Relaxed structures: amorphous SiO2/HfO2 with an oxide layer of 50% Ga and 50% Ho

Each slab has the added oxide between SiO2 below and HfO2 above. Learned potentials melted, quenched and relaxed it. DFT then relaxed only its middle, for up to 12 steps.

A slab (Ga4Hf24Ho4O108Si24), relaxed in r2SCAN:
164
Lattice="10.5 0 0 0 10.5 0 0 0 29" pbc="T T F"
O 4.412 6.795 5.311
O 7.144 5.593 5.412
O 6.762 8.245 5.451
O 9.366 8.758 5.46
O 7.743 0.365 5.645
O 1.712 7.989 5.641
O 1.966 5.513 5.847
Si 6.051 6.814 5.826
O 9.973 4.476 5.894
Si 2.872 6.86 6.032
Si 7.913 9.271 6.04
O 7.751 3.126 6.19
Si 8.308 4.665 6.216
O 5.55 1.588 6.321
Si 0.274 8.526 6.279
Si 7.18 1.645 6.52
Si 0.908 4.649 6.753
O 0.64 10.018 6.771
O 3.124 0.401 6.872
O 1.903 3.441 7.276
Si 4.538 0.977 7.439
O 5.881 6.712 7.438
O 10.245 7.582 7.479
O 8.402 5.485 7.613
O 3.268 7.054 7.61
Si 1.796 0.036 7.742
O 7.734 9.245 7.689
O 4.245 4.676 7.814
O 7.498 1.3 8.098
O 0.429 5.288 8.186
Si 4.544 6.226 8.196
Si 3.195 3.532 8.288
Si 9.655 6.299 8.264
O 5.365 10.351 8.289
O 4.045 2.17 8.397
O 1.057 1.199 8.636
Si 6.973 10.341 8.647
O 2.264 9.379 8.787
O 4.876 6.476 9.722
O 2.34 3.406 9.799
O 9.393 6.675 9.81
Si 0.968 2.242 9.906
O 10.034 2.883 10.029
Si 1.984 8.742 10.221
O 7.188 10.076 10.194
O 2.513 7.219 10.438
O 0.378 8.692 10.432
Si 3.943 6.678 11.03
Si 9.869 7.586 11.068
O 2.885 9.683 11.179
O 1.362 1.606 11.368
Si 6.777 0.315 11.562
O 6.797 1.905 11.584
Ho 8.672 3.135 11.721
O 3.863 5.276 11.747
Ga 2.769 3.877 11.8
O 8.567 8.177 11.787
O 4.587 7.845 11.938
O 9.174 5.138 12.096
O 5.289 10.411 12.145
Si 4.039 9.338 12.26
O 0.331 7.035 12.386
O 1.218 4.45 12.5
O 0.368 10.065 12.728
O 7.869 10.462 12.739
Si 0.655 1.141 12.798
O 3.658 2.618 12.787
Si 0.014 5.42 12.901
O 9.913 2.105 13.155
Si 8.151 8.881 13.207
Ga 0.657 8.617 13.714
O 6.68 8.568 13.716
O 3.27 9.418 13.656
O 7.557 3.396 13.782
Ho 6.191 1.661 13.989
O 1.689 1.303 14.052
Si 3.044 2.155 14.207
O 6.349 5.811 14.246
O 9.334 8.511 14.274
O 10.239 5.357 14.522
Si 6.727 4.38 14.777
O 4.185 1.14 14.891
Ga 6.147 7.426 14.993
O 5.367 3.527 15.097
O 2.654 3.405 15.162
O 1.355 7.822 15.156
Ga 3.923 9.816 15.316
O 7.087 0.947 15.748
Ho 9.753 3.502 15.681
O 4.561 8.093 15.658
Ho 9.849 6.981 16.037
O 7.642 4.292 16.122
O 7.594 7.599 16.166
Hf 3.953 3.819 16.586
O 3.75 5.802 16.833
Hf 2.685 7.518 16.766
O 2.953 9.755 16.884
O 9.732 4.958 17.245
O 0.374 2.258 17.287
O 3.164 2.182 17.496
O 1.049 6.671 17.48
O 0.448 9.677 17.491
O 5.72 9.622 17.62
Hf 6.913 0.892 17.662
O 5.691 2.761 17.676
Hf 1.712 0.745 17.803
O 6.307 6.061 17.943
Hf 7.131 8.072 18.002
O 8.274 2.329 18.189
Hf 7.327 4.242 18.196
O 8.149 9.91 18.439
O 9.003 7.481 18.468
O 3.52 7.737 18.704
O 3.644 4.274 18.815
Hf 10.37 5.952 19.04
Hf 10.037 2.779 19.118
Hf 4.651 5.979 19.089
Hf 9.982 9.325 19.116
Hf 4.35 2.393 19.236
Hf 4.452 9.508 19.186
O 3.157 0.57 19.355
O 0.442 0.84 19.547
O 8.791 4.485 19.503
O 5.781 0.841 19.58
O 0.85 4.244 19.627
O 5.959 4.272 19.727
O 0.664 7.791 19.742
O 5.89 7.905 19.684
O 4.725 2.552 21.305
O 9.979 2.551 21.281
O 9.977 6.049 21.281
O 4.724 6.051 21.304
O 9.977 9.55 21.281
O 4.724 9.551 21.305
O 2.007 2.544 21.49
O 7.252 2.553 21.488
O 2.006 6.046 21.487
O 7.251 6.051 21.489
O 2.006 9.546 21.49
O 7.249 9.552 21.491
Hf 0.892 0.795 21.769
Hf 6.136 0.802 21.786
Hf 0.892 4.295 21.766
Hf 6.136 4.301 21.787
Hf 0.891 7.796 21.766
Hf 6.136 7.8 21.786
Hf 3.472 2.545 22.888
Hf 8.729 2.55 22.869
Hf 3.471 6.045 22.886
Hf 8.729 6.049 22.868
Hf 3.472 9.545 22.888
Hf 8.728 9.55 22.868
O 10.019 0.8 23.236
O 10.022 4.297 23.237
O 10.021 7.801 23.235
O 2.324 0.795 23.309
O 4.767 0.799 23.26
O 7.581 0.803 23.303
O 2.324 4.295 23.304
O 4.767 4.299 23.262
O 7.582 4.302 23.305
O 2.324 7.795 23.304
O 4.767 7.797 23.261
O 7.582 7.8 23.303

A slab (Ga4Hf24Ho4O108Si24), relaxed in r2SCAN:
164
Lattice="10.5 0 0 0 10.5 0 0 0 29" pbc="T T F"
O 4.008 6.889 5.385
O 0.987 2.714 5.523
O 1.86 5.415 5.511
O 1.375 8.033 5.569
O 0.278 0.039 5.716
O 5.607 4.732 5.755
O 6.736 7.254 5.77
O 9.162 8.438 5.923
Si 2.464 6.873 5.982
O 5.872 1.86 6.106
Si 0.933 4.253 6.145
Si 5.41 6.345 6.079
Si 0.179 8.973 6.222
O 9.908 4.815 6.25
Si 1.073 1.298 6.375
O 6.916 9.828 6.369
O 2.594 0.757 6.596
Si 6.163 3.413 6.573
O 7.766 3.491 6.591
Si 7.649 8.38 6.561
Si 6.219 0.589 7.103
Si 8.824 4.387 7.391
O 2.664 7.051 7.602
O 1.383 4.031 7.674
O 5.21 6.527 7.678
O 4.829 0.07 7.799
O 0.377 8.959 7.821
O 0.527 1.597 7.905
Si 3.307 0.58 8.051
O 5.564 3.476 8.073
O 8.032 5.595 8.071
O 7.292 1.156 8.215
O 7.77 8.082 8.171
Si 3.836 6.4 8.529
O 9.531 3.603 8.631
O 3.392 2.081 8.673
Si 0.557 3.048 8.653
O 3.46 4.846 8.652
Si 4.21 3.451 8.937
O 2.446 10.055 9.013
Si 8.289 6.819 9.108
Si 1.084 9.23 9.213
O 9.915 6.772 9.369
O 4.028 7.275 9.828
Si 7.289 1.291 9.873
O 1.576 7.962 10.071
O 10.37 9.791 10.081
O 1.097 3.017 10.198
O 6.235 0.161 10.522
O 8.742 1.065 10.543
O 4.457 3.417 10.495
O 6.883 2.695 10.601
O 7.664 6.711 10.566
Si 0.503 6.865 10.558
O 1.383 5.519 10.701
Si 9.475 10.329 11.288
Si 1.313 4.083 11.424
Si 4.296 7.207 11.374
O 5.64 8.17 11.612
O 8.131 9.307 11.642
Si 6.496 9.58 11.682
O 4.686 5.702 11.832
Si 4.27 4.137 11.893
O 10.423 7.322 12.003
Si 6.894 2.969 12.217
O 2.706 3.9 12.279
O 0.112 4.103 12.487
O 3.236 7.692 12.483
O 10.422 10.467 12.55
O 8.014 4.09 12.575
Ho 8.271 7.176 12.594
O 5.428 3.451 12.795
O 7.283 1.657 13.043
O 6.08 9.825 13.257
Ho 1.069 8.834 13.367
Si 9.361 4.188 13.506
Ho 4.757 8.107 14.017
O 2.907 9.819 14.073
O 9.128 5.675 14.159
O 6.578 6.911 14.157
O 9.144 8.684 14.195
Ga 6.587 0.71 14.383
O 9.625 3.114 14.646
Ga 7.664 6.019 15.338
O 5.223 0.389 15.609
O 0.803 8.13 15.564
O 7.874 0.838 15.748
Ga 3.593 9.996 15.695
Ga 9.444 1.856 15.85
O 3.67 7.996 15.92
Hf 9.509 8.991 16.009
O 0.057 0.422 16.136
O 7.268 4.491 16.21
O 8.111 7.397 16.573
Hf 2.048 7.653 17.111
O 2.746 9.979 17.316
O 2.932 5.742 17.447
Ho 6.403 0.708 17.51
O 10.336 2.653 17.515
O 2.395 2.467 17.73
O 5.159 2.614 17.692
O 0.402 6.038 17.711
O 5.378 9.299 17.811
Hf 1.221 0.764 17.884
O 5.764 6.052 17.906
O 0.391 9.154 17.902
O 8.102 9.657 17.93
Hf 6.59 4.059 17.974
Hf 1.592 4.33 18.031
Hf 6.739 7.85 18.107
O 7.675 2.232 18.388
O 2.972 7.798 19.004
O 8.282 4.568 19.065
Hf 4.165 6.016 19.211
Hf 3.936 2.425 19.276
Hf 9.31 2.732 19.26
Hf 9.638 6.071 19.279
Hf 9.516 9.271 19.321
Hf 3.994 9.556 19.288
O 8.238 7.56 19.403
O 2.706 0.68 19.507
O 10.344 0.787 19.532
O 2.906 4.293 19.518
O 5.318 0.751 19.692
O 0.259 4.252 19.707
O 5.405 4.239 19.758
O 5.414 7.748 19.815
O 0.21 7.702 19.889
O 4.243 2.491 21.417
O 9.493 2.494 21.406
O 4.243 5.99 21.417
O 9.497 5.996 21.403
O 4.239 9.498 21.418
O 9.493 9.505 21.403
O 1.525 2.495 21.609
O 6.771 2.493 21.611
O 1.525 5.993 21.605
O 6.771 5.996 21.603
O 1.522 9.497 21.61
O 6.769 9.495 21.604
Hf 0.408 0.747 21.891
Hf 5.654 0.744 21.9
Hf 0.41 4.243 21.888
Hf 5.657 4.243 21.897
Hf 0.412 7.745 21.886
Hf 5.656 7.744 21.898
Hf 2.994 2.492 23.003
Hf 8.248 2.493 22.994
Hf 2.993 5.99 23.001
Hf 8.247 5.996 22.988
Hf 2.992 9.494 23.004
Hf 8.246 9.496 22.989
O 1.847 0.745 23.424
O 4.29 0.743 23.379
O 7.101 0.742 23.422
O 9.542 0.747 23.366
O 1.846 4.244 23.424
O 4.291 4.24 23.373
O 7.102 4.248 23.419
O 9.541 4.246 23.359
O 1.849 7.742 23.419
O 4.292 7.743 23.373
O 7.103 7.746 23.417
O 9.544 7.748 23.356

A slab (Ga4Hf24Ho4O108Si24), relaxed in r2SCAN:
164
Lattice="10.5 0 0 0 10.5 0 0 0 29" pbc="T T F"
O 7.545 0.778 5.197
O 10.329 0.141 5.313
O 1.851 8.677 5.425
O 4.796 1.503 5.541
O 2.401 5.958 5.643
O 2.276 0.732 5.691
O 6.737 3.185 5.709
Si 8.825 0.057 5.925
O 4.416 7.71 5.926
O 8.548 8.969 5.92
Si 6.364 1.635 5.954
Si 1.202 10.078 6.018
O 6.147 5.694 6.121
Si 2.773 7.508 6.078
O 2.776 3.269 6.201
Si 3.366 1.736 6.308
Si 2.027 4.667 6.611
O 0.393 4.509 6.657
Si 6.69 4.343 6.821
O 9.346 6.672 6.861
Si 5.548 6.995 6.882
Si 8.456 7.984 7.186
O 8.212 4.478 7.364
O 6.854 7.806 7.394
O 8.913 0.657 7.457
O 6.475 1.238 7.536
Si 9.656 5.201 7.472
O 0.888 9.844 7.609
O 2.497 7.604 7.678
O 3.584 1.217 7.823
O 5.593 3.934 7.964
O 2.55 5.073 8.099
O 4.798 6.534 8.243
Si 7.773 1.135 8.52
O 9.142 8.653 8.491
Si 3.217 6.475 8.589
Si 0.05 9.358 8.911
O 10.115 5.268 9.02
O 7.607 2.651 9.136
Si 3.506 1.557 9.406
Si 6.082 3.252 9.357
O 2.304 2.641 9.669
O 0.902 8.227 9.724
O 4.942 2.211 9.832
O 10.41 0.091 9.918
O 7.7 0.28 9.881
O 3.153 6.667 10.167
O 3.22 0.354 10.441
O 6.223 4.297 10.599
Si 10.051 5.081 10.629
Si 1.479 2.885 11.041
O 0.951 4.394 11.078
Si 0.547 7.801 11.238
O 0.207 1.972 11.33
O 8.784 4.328 11.282
O 10.083 6.53 11.293
Si 10.442 0.315 11.548
Si 7.54 0.703 11.459
Si 3.417 7.219 11.666
O 4.286 8.601 11.728
O 7.196 2.233 11.785
Si 7.318 3.865 11.78
O 10.172 8.993 11.861
O 6.329 10.287 11.936
Ga 2.855 0.574 12.213
O 1.87 7.53 12.162
O 8.925 0.424 12.291
O 2.599 2.562 12.273
O 4.183 6.18 12.56
O 1.154 0.135 12.701
Si 5.199 9.479 12.73
Ho 4.533 4.238 13.06
O 6.674 4.378 13.139
O 4.162 0.071 13.417
O 6.027 8.651 13.848
O 2.222 4.813 13.861
O 9.37 7.084 14.009
Ho 9.854 9.235 14.037
Ga 2.185 3.079 14.206
O 3.943 2.744 14.631
Ho 0.85 6.208 14.715
O 1.131 8.379 14.898
O 0.903 2.412 15.212
Ga 8.433 6.805 15.547
O 10.021 0.325 15.795
Ho 4.204 1.001 15.835
Hf 6.094 8.669 15.766
O 8.369 8.723 15.83
O 4.146 8.752 15.917
O 2.174 0.233 16.14
O 6.192 0.131 16.237
Si 0.841 1.204 16.277
O 6.711 6.706 16.349
O 9.77 5.861 16.36
O 2.103 6.513 16.492
Hf 2.251 8.574 16.492
Ga 9.343 9.719 17.092
O 4.832 2.156 17.655
O 0.479 9.049 17.707
O 0.715 1.663 17.796
O 0.988 4.347 18.136
O 7.941 4.393 18.092
O 4.473 4.992 18.075
O 7.912 10.004 18.212
O 4.454 10.079 18.181
Hf 6.074 0.654 18.291
Hf 6.37 5.76 18.316
Hf 9.75 5.532 18.357
Hf 2.499 5.745 18.372
O 2.916 7.783 18.585
O 8.338 6.96 18.767
O 0.715 6.692 19.222
O 5.879 7.513 19.177
Hf 0.873 2.784 19.466
Hf 4.411 3.278 19.482
Hf 4.331 8.812 19.648
O 9.505 1.958 19.732
O 6.284 2.104 19.701
O 2.771 2.221 19.658
Hf 0.956 8.613 19.651
Hf 7.795 8.622 19.707
Hf 8.014 3.18 19.776
O 9.633 4.527 20.148
O 6.208 4.686 20.09
O 2.87 4.783 20.123
O 9.654 9.368 20.134
O 6.159 9.883 20.131
O 2.565 9.712 20.21
O 0.91 3.36 21.797
O 4.412 3.36 21.794
O 7.914 3.362 21.792
O 0.904 8.611 21.79
O 4.413 8.61 21.79
O 7.923 8.612 21.79
O 0.911 0.638 21.984
O 4.412 0.635 21.985
O 7.914 0.638 21.981
O 0.909 5.886 21.986
O 4.41 5.885 21.986
O 7.911 5.888 21.981
Hf 2.658 4.771 22.279
Hf 6.161 4.771 22.276
Hf 9.659 4.769 22.277
Hf 2.659 10.024 22.273
Hf 6.164 10.023 22.271
Hf 9.662 10.019 22.275
Hf 0.911 2.104 23.379
Hf 4.412 2.107 23.376
Hf 7.914 2.105 23.375
Hf 0.908 7.358 23.374
Hf 4.411 7.357 23.373
Hf 7.913 7.357 23.372
O 6.163 3.399 23.747
O 6.164 8.65 23.741
O 2.657 8.65 23.741
O 2.661 0.958 23.8
O 6.163 0.958 23.799
O 9.661 0.954 23.802
O 2.661 3.4 23.752
O 9.657 3.397 23.751
O 2.66 6.211 23.801
O 6.161 6.21 23.8
O 9.658 6.206 23.802
O 9.662 8.649 23.752

A slab (Ga4Hf24Ho4O108Si24), relaxed in r2SCAN:
164
Lattice="10.5 0 0 0 10.5 0 0 0 29" pbc="T T F"
O 3.939 5.173 5.303
O 6.318 6.711 5.28
O 1.421 1.264 5.534
O 8.316 8.392 5.459
O 9.181 1.003 5.6
O 1.202 4.577 5.599
O 3.978 0.631 5.735
O 0.269 9.429 5.735
O 8.992 4.563 5.797
O 10.44 6.802 5.806
O 5.67 9.144 5.767
O 6.534 1.057 5.959
Si 5.37 5.598 5.972
Si 6.825 8.054 6.042
Si 0.126 0.5 6.118
O 6.305 4.277 6.128
Si 2.709 4.539 6.191
Si 9.786 8.22 6.165
Si 10.389 5.257 6.279
Si 5.329 0.082 6.409
Si 2.78 1.459 6.403
O 3.137 3.019 6.488
Si 7.97 1.132 6.682
Si 7.769 4.099 6.787
O 8.038 2.604 7.317
O 4.993 6.322 7.373
O 2.613 5.385 7.575
O 0.086 0.824 7.73
O 7.034 8.044 7.67
O 9.595 8.329 7.781
O 8.042 10.459 7.794
O 2.591 0.856 7.904
O 10.423 5.112 7.914
O 5.168 0.045 8.032
O 7.86 4.992 8.136
Si 3.793 6.082 8.416
Si 8.206 8.943 8.359
Si 1.27 0.757 8.831
Si 9.235 4.966 9.006
O 3.712 7.472 9.223
O 4.165 4.881 9.478
Si 5.289 0.341 9.599
O 1.132 2.158 9.616
O 8.162 8.7 9.93
O 1.47 10.051 9.924
O 6.283 1.445 10.13
O 9.629 3.804 10.082
O 8.674 6.157 10.133
O 3.801 0.542 10.166
O 5.664 9.373 10.159
Si 4.755 8.062 10.355
O 6.002 6.998 10.505
Si 10.489 2.549 10.662
Si 7.648 7.351 10.739
Si 3.559 4.425 10.881
Si 2.776 10.094 10.939
O 9.481 1.38 10.996
O 3.404 2.818 11.132
O 2.115 5.103 11.144
O 3.52 8.697 11.348
Ho 7.606 1.838 11.701
O 0.9 2.831 12.053
O 4.548 4.904 12.094
O 2.394 0.53 12.255
Si 2.459 2.155 12.282
O 7.65 7.817 12.285
Ga 1.59 4.612 12.798
O 7.249 0.555 13.351
O 5.1 7.067 13.437
Si 4.307 5.707 13.471
O 2.826 2.893 13.657
O 8.339 2.803 13.811
O 0.223 5.123 13.853
O 2.715 5.749 13.86
Hf 6.578 8.352 13.956
O 7.64 5.462 14.094
Ga 9.102 4.402 14.424
O 5.126 9.533 14.376
Si 7.723 1.459 14.613
O 5.06 4.833 14.678
O 0.998 9.606 14.882
Si 6.494 5.485 15.218
O 8.311 8.552 15.22
Ho 3.144 9.416 15.266
Ga 9.843 9.608 15.37
O 8.935 0.758 15.475
Ho 4.237 2.671 15.529
Hf 1.34 5.658 15.642
O 6.607 1.799 15.748
O 6.415 7.027 15.783
O 2.346 7.432 16.05
O 2.475 4.154 16.149
O 9.779 4.679 16.12
O 3.241 0.898 16.208
O 6.814 4.511 16.445
Hf 7.76 7.943 17.171
Ho 8.016 0.768 17.541
O 4.034 9.138 17.513
O 9.368 9.354 17.471
O 6.671 9.574 17.482
O 4.282 2.927 17.681
Hf 8.308 4.432 17.698
O 1.237 5.895 17.684
O 9.147 2.631 17.806
O 8.893 6.339 17.862
Ga 2.748 0.74 17.973
O 3.858 5.954 17.97
Hf 2.668 7.698 18.061
Hf 2.639 4.212 18.206
O 1.627 9.781 18.228
O 1.688 2.232 18.379
O 6.441 7.501 18.787
O 6.517 4.297 19.032
Hf 5.318 9.488 18.99
O 6.495 0.993 19.132
Hf 5.36 2.594 19.306
Hf 10.476 2.657 19.326
Hf 5.297 5.986 19.331
Hf 10.438 6.118 19.305
Hf 10.449 9.381 19.267
O 3.95 0.727 19.503
O 1.215 7.687 19.495
O 9.584 0.748 19.646
O 1.155 4.364 19.598
O 9.178 4.359 19.701
O 3.977 4.228 19.847
O 4.048 7.825 19.762
O 9.222 7.844 19.822
O 5.152 2.536 21.405
O 10.402 2.535 21.403
O 5.152 6.041 21.405
O 10.402 6.045 21.401
O 5.153 9.542 21.405
O 10.404 9.542 21.402
O 2.625 2.545 21.599
O 7.874 2.546 21.599
O 2.625 6.045 21.6
O 7.873 6.045 21.597
O 2.625 9.544 21.598
O 7.876 9.543 21.598
Hf 3.74 0.795 21.888
Hf 8.991 0.795 21.886
Hf 3.739 4.295 21.892
Hf 8.988 4.296 21.888
Hf 3.74 7.796 21.889
Hf 8.99 7.795 21.886
Hf 1.154 2.542 22.988
Hf 6.405 2.542 22.989
Hf 1.153 6.044 22.987
Hf 6.405 6.044 22.989
Hf 1.154 9.543 22.987
Hf 6.406 9.543 22.989
O 2.302 0.794 23.412
O 5.112 0.795 23.361
O 7.553 0.793 23.412
O 10.361 0.794 23.359
O 2.302 4.294 23.415
O 5.112 4.294 23.363
O 7.553 4.296 23.415
O 10.362 4.296 23.357
O 2.302 7.794 23.413
O 5.112 7.798 23.361
O 7.553 7.792 23.413
O 10.361 7.796 23.359

A slab (Ga4Hf24Ho4O108Si24), relaxed in r2SCAN:
164
Lattice="10.5 0 0 0 10.5 0 0 0 29" pbc="T T F"
O 1.486 5.811 5.166
O 2.027 2.975 5.422
O 1.448 0.438 5.46
O 0.643 8.482 5.523
O 9.312 0.175 5.841
O 3.98 1.221 5.838
O 10.128 4.132 5.919
Si 1.259 4.335 5.88
O 6.756 0.891 6.003
Si 1.515 7.2 6.075
O 5.111 9.277 6.084
Si 0.287 9.986 6.082
Si 2.407 1.551 6.156
O 3.102 7.544 6.289
Si 5.26 0.381 6.408
Si 8.188 0.898 6.815
Si 4.492 8.036 6.967
O 8.543 2.497 7.142
O 7.865 5.227 7.096
Si 9.067 4.085 7.175
O 5.612 6.841 7.163
O 1.867 4.511 7.383
O 0.76 6.857 7.482
O 0.387 9.993 7.705
O 2.063 1.444 7.786
O 5.217 0.581 8.009
Si 6.961 6.324 7.961
O 8.077 10.421 8.16
Si 0.943 5.465 8.303
O 10.018 4.666 8.426
O 7.754 7.709 8.394
O 4.125 8.691 8.424
Si 0.948 0.635 8.707
Si 7.727 9.168 9.107
Si 4.861 9.972 9.117
O 6.451 5.716 9.382
O 10.447 1.608 9.455
O 6.249 9.419 9.714
O 1.508 5.81 9.761
O 1.56 10.217 9.889
O 8.761 9.29 10.331
O 3.987 10.439 10.406
O 2.537 8.027 10.838
Si 6.667 5.736 10.989
Si 2.578 9.627 10.977
Si 0.173 1.766 11.096
Si 1.821 6.604 11.134
O 9.55 2.869 11.338
O 8.043 4.969 11.272
O 1.676 2.136 11.469
O 5.399 4.998 11.681
O 6.783 7.213 11.679
Si 8.695 10.175 11.688
O 7.542 0.823 11.764
O 10.131 0.404 11.877
O 2.892 5.719 11.931
O 0.487 6.812 12.028
Si 8.777 3.908 12.243
Ho 3.562 1.546 12.255
O 2.62 10.161 12.473
Si 4.139 5.069 12.687
O 8.284 9.125 12.849
O 7.575 3.152 13.043
Si 7.517 7.718 13.043
O 9.97 4.614 13.082
Si 7.18 1.567 13.185
O 3.742 3.567 13.192
Si 10.222 6.19 13.338
O 5.579 1.34 13.458
O 8.689 6.709 13.475
O 4.334 5.757 14.148
O 6.435 7.78 14.283
O 7.993 0.965 14.441
O 0.569 6.54 14.666
O 1.53 3.593 15.031
Hf 3.354 4.038 15.23
O 9.037 3.821 15.428
Ho 5.463 0.823 15.663
Ho 4.3 7.376 15.697
O 9.027 8.435 15.68
O 3.98 9.55 15.803
O 4.043 2.4 15.936
Ga 7.31 7.936 15.903
Ho 9.208 0.141 15.979
Ga 0.166 7.741 15.963
Ga 0.115 3.343 16.051
O 0.893 9.43 16.13
O 7.09 5.454 16.297
O 6.874 2.63 16.445
Si 7.775 3.986 16.36
O 2.994 5.735 16.434
O 7.019 9.766 16.36
O 0.28 1.652 16.831
Ga 2.512 9.604 16.927
O 5.906 7.543 17.208
O 0.245 7.03 17.672
O 0.48 4.15 17.794
O 2.964 7.897 17.834
O 8.278 4.036 17.995
O 2.731 0.577 18.058
O 8.314 0.625 18.085
O 5.618 0.699 18.084
Hf 1.795 5.785 18.105
O 2.934 3.914 18.21
Hf 1.661 2.318 18.298
O 8.101 7.701 18.274
O 5.791 4.14 18.353
Hf 6.832 5.945 18.353
Hf 6.881 9.463 18.369
Hf 6.765 2.348 18.549
O 0.011 9.346 19.429
Hf 9.673 7.528 19.523
Hf 4.102 0.573 19.631
O 0.123 2.258 19.615
Hf 9.568 4.119 19.603
O 5.274 6.183 19.591
Hf 3.911 7.765 19.638
O 5.283 9.228 19.553
Hf 9.497 0.494 19.715
Hf 4.279 4.151 19.661
O 0.204 5.771 19.811
O 2.804 5.922 19.937
O 5.272 2.328 19.954
O 8.12 5.756 20.002
O 2.773 2.244 20.09
O 8.094 2.424 20.1
O 7.979 9.558 20.125
O 2.859 9.425 20.195
O 3.968 0.623 21.747
O 9.215 0.633 21.736
O 3.972 4.126 21.745
O 9.217 4.13 21.739
O 9.219 7.627 21.74
O 3.972 7.618 21.75
O 1.441 0.618 21.931
O 6.688 0.633 21.939
O 1.442 4.118 21.933
O 6.69 4.135 21.944
O 1.446 7.617 21.938
O 6.69 7.63 21.943
Hf 2.558 2.37 22.225
Hf 7.803 2.383 22.224
Hf 2.56 5.866 22.228
Hf 7.805 5.882 22.228
Hf 2.558 9.369 22.23
Hf 7.803 9.382 22.223
Hf 5.219 0.628 23.333
Hf 10.468 0.621 23.32
Hf 5.219 4.128 23.335
Hf 10.469 4.119 23.323
Hf 5.221 7.626 23.337
Hf 10.47 7.619 23.324
O 1.117 2.367 23.746
O 3.925 2.378 23.702
O 9.175 2.378 23.696
O 1.114 5.866 23.747
O 3.922 5.87 23.71
O 9.173 5.877 23.701
O 1.113 9.368 23.747
O 3.922 9.375 23.709
O 9.172 9.382 23.694
O 6.368 2.379 23.755
O 6.367 5.882 23.761
O 6.365 9.38 23.752

A slab (Ga4Hf24Ho4O108Si24), relaxed in r2SCAN:
164
Lattice="10.5 0 0 0 10.5 0 0 0 29" pbc="T T F"
O 3.78 10.468 5.188
O 1.109 0.936 5.267
O 6.567 9.819 5.447
O 9.047 0.356 5.478
O 8.426 7.992 5.605
Si 2.573 0.771 5.948
Si 8.095 9.594 5.979
Si 10.237 1.318 6.102
O 10.096 2.97 6.112
O 6.473 6.124 6.104
Si 5.128 10.182 6.112
O 3.135 2.263 6.286
O 8.878 5.301 6.351
Si 7.968 6.648 6.461
O 5.051 3.951 6.631
O 5.435 1.147 6.794
O 4.681 8.892 6.997
Si 4.541 2.48 7.082
Si 9.962 4.317 7.074
Si 5.628 5.337 7.255
O 0.673 5.413 7.354
O 2.347 10.496 7.383
O 8.275 9.634 7.592
O 10.433 0.871 7.657
O 2.32 7.533 7.772
O 4.578 6.407 7.862
O 7.896 7.128 8.03
Si 3.906 7.888 8.011
Si 0.96 6.769 8.248
O 10.276 7.886 8.235
Si 1.273 0.52 8.488
O 9.624 3.639 8.521
O 6.603 4.826 8.453
Si 8.754 8.41 8.544
O 4.354 2.448 8.689
O 1.917 1.836 9.236
O 3.715 8.22 9.613
O 0.79 9.995 9.677
O 1.388 6.562 9.814
Si 3.367 2.103 9.921
Si 9.203 3.753 10.045
Si 7.068 4.55 9.954
O 8.767 8.969 10.032
O 7.712 3.041 10.102
O 8.543 5.255 10.314
Si 2.737 7.22 10.534
O 3.689 5.94 10.752
Si 10.044 9.736 10.755
O 3.644 0.955 11.03
O 3.612 3.398 10.978
O 5.968 4.843 11.043
O 9.516 0.737 11.121
O 10.301 3.226 11.09
Si 4.429 4.757 11.448
O 2.305 7.754 11.965
Si 9.898 1.968 12.053
O 10.29 8.911 12.081
Ga 4.048 1.958 12.487
O 5.805 2.3 12.555
O 8.593 2.527 12.876
O 0.57 1.642 13.118
O 4.456 4.773 13.062
O 7.252 7.672 13.253
Si 7.101 2.033 13.44
Ho 9.341 7.508 13.354
O 4.521 7.691 13.621
Ga 2.75 7.312 13.654
O 7.157 0.493 13.816
O 3.034 2.74 13.781
Si 3.475 4.236 14.25
Si 5.998 7.528 14.221
O 9.787 5.567 14.265
O 2.424 5.485 14.4
O 1.15 7.878 14.538
O 7.145 3.203 14.642
Si 0.36 1.536 14.74
Ga 8.999 4.01 14.802
O 9.751 0.354 14.961
O 6.137 6.219 15.167
Ga 7.896 10.095 15.177
O 10.442 2.982 15.307
O 6.139 8.824 15.338
O 9.033 8.535 15.441
O 1.549 0.725 15.576
O 4.198 4.043 15.708
O 4.247 0.21 15.767
Hf 0.475 9.327 15.816
Ho 0.836 6.001 15.916
Hf 6.218 4.463 15.98
O 3.579 8.144 16.181
Si 4.781 9.263 16.158
O 8.242 4.683 16.355
O 7.559 0.502 16.7
O 0.607 7.81 17.089
Hf 3.005 0.97 17.183
O 2.237 5.938 17.697
O 10.151 9.866 17.743
O 6.402 3.702 17.818
Ho 8.941 7.719 17.769
O 5.079 9.2 17.787
O 1.754 2.417 17.857
O 10.099 5.627 17.861
O 4.787 5.952 17.939
O 4.389 2.127 18.001
Ho 3.388 4.104 18.098
O 9.395 2.52 18.228
Hf 3.576 7.552 18.152
Hf 8.627 0.606 18.273
O 2.373 9.948 18.252
Hf 8.473 4.372 18.396
O 7.566 6.274 18.554
O 7.793 9.196 18.867
Hf 0.899 5.97 19.418
Hf 0.824 9.326 19.444
Hf 5.817 2.492 19.492
Hf 0.553 2.663 19.463
O 7.168 1.009 19.572
Hf 5.984 5.749 19.572
O 2.134 7.68 19.612
Hf 5.993 9.658 19.56
O 1.891 4.235 19.689
O 10.058 7.73 19.817
O 10.342 0.688 19.939
O 4.971 7.725 19.905
O 7.218 4.111 20.015
O 4.614 4.184 19.975
O 9.917 4.321 19.996
O 4.729 0.682 20.062
O 0.665 2.473 21.63
O 5.918 2.473 21.635
O 0.668 5.969 21.628
O 5.917 5.974 21.636
O 0.667 9.47 21.63
O 5.921 9.47 21.634
O 3.393 2.475 21.832
O 8.638 2.474 21.823
O 3.391 5.976 21.83
O 8.64 5.976 21.823
O 3.39 9.477 21.831
O 8.642 9.474 21.824
Hf 4.506 0.725 22.123
Hf 9.755 0.725 22.111
Hf 4.507 4.227 22.12
Hf 9.755 4.224 22.109
Hf 4.504 7.727 22.122
Hf 9.757 7.725 22.11
Hf 1.919 2.474 23.216
Hf 7.172 2.472 23.217
Hf 1.918 5.972 23.216
Hf 7.174 5.975 23.217
Hf 1.917 9.473 23.217
Hf 7.174 9.471 23.217
O 0.626 0.724 23.585
O 3.066 0.725 23.647
O 5.88 0.723 23.592
O 8.321 0.723 23.639
O 0.625 4.225 23.584
O 3.067 4.225 23.644
O 5.879 4.227 23.593
O 8.319 4.225 23.636
O 0.625 7.724 23.585
O 3.064 7.725 23.645
O 5.878 7.729 23.592
O 8.322 7.723 23.64
